Relaxed crystal structures

Ca2GaSbN4 (Pmn21), relaxed in HSE06:
{"group": "Pmn2_1", "cell": {"a": 6.791, "b": 6.588, "c": 5.459}, "sites": [["Ca", "4b", 0.2486, 0.1713, 0], ["Ga", "2a", 0, 0.3505, 0.4776], ["Sb", "2a", 0, 0.6483, 0.9778], ["N", "2a", 0, 0.3776, 0.1249], ["N", "2a", 0, 0.6177, 0.6177], ["N", "4b", 0.2515, 0.1915, 0.5535]]}

Ca2GaSbN4 (P21), no spin, relaxed in HSE06:
{"group": "P2_1", "cell": {"a": 6.608, "b": 5.436, "c": 6.578, "beta": 104.49}, "sites": [["Ca", "2a", 0.1469, 0, 0.9112], ["Ca", "2a", 0.1369, 0.0006, 0.4098], ["Ga", "2a", 0.3471, 0.4689, 0.7115], ["Sb", "2a", 0.6494, 0.9677, 0.7859], ["N", "2a", 0.3746, 0.1165, 0.7168], ["N", "2a", 0.6178, 0.6078, 0.777], ["N", "2a", 0.1675, 0.5383, -0.0811], ["N", "2a", 0.1649, 0.5379, 0.4147]]}

Mg2AlSbN4 (Pmn21), relaxed in HSE06:
{"group": "Pmn2_1", "cell": {"a": 6.482, "b": 5.837, "c": 5.274}, "sites": [["Mg", "4b", 0.2497, 0.1661, 0], ["Al", "2a", 0, 0.3375, 0.4939], ["Sb", "2a", 0, 0.656, 0.9936], ["N", "2a", 0, 0.345, 0.1369], ["N", "2a", 0, 0.6415, 0.6176], ["N", "4b", 0.2439, 0.1795, 0.6002]]}

Mg2AlAsN4 (Pmn21), relaxed in HSE06:
{"group": "Pmn2_1", "cell": {"a": 6.254, "b": 5.718, "c": 5.128}, "sites": [["Mg", "4b", 0.2484, 0.1694, 0], ["Al", "2a", 0, 0.3483, 0.4934], ["As", "2a", 0, 0.6598, 0.9901], ["N", "2a", 0, 0.3734, 0.1272], ["N", "2a", 0, 0.6457, 0.6427], ["N", "4b", 0.2591, 0.1858, 0.5892]]}
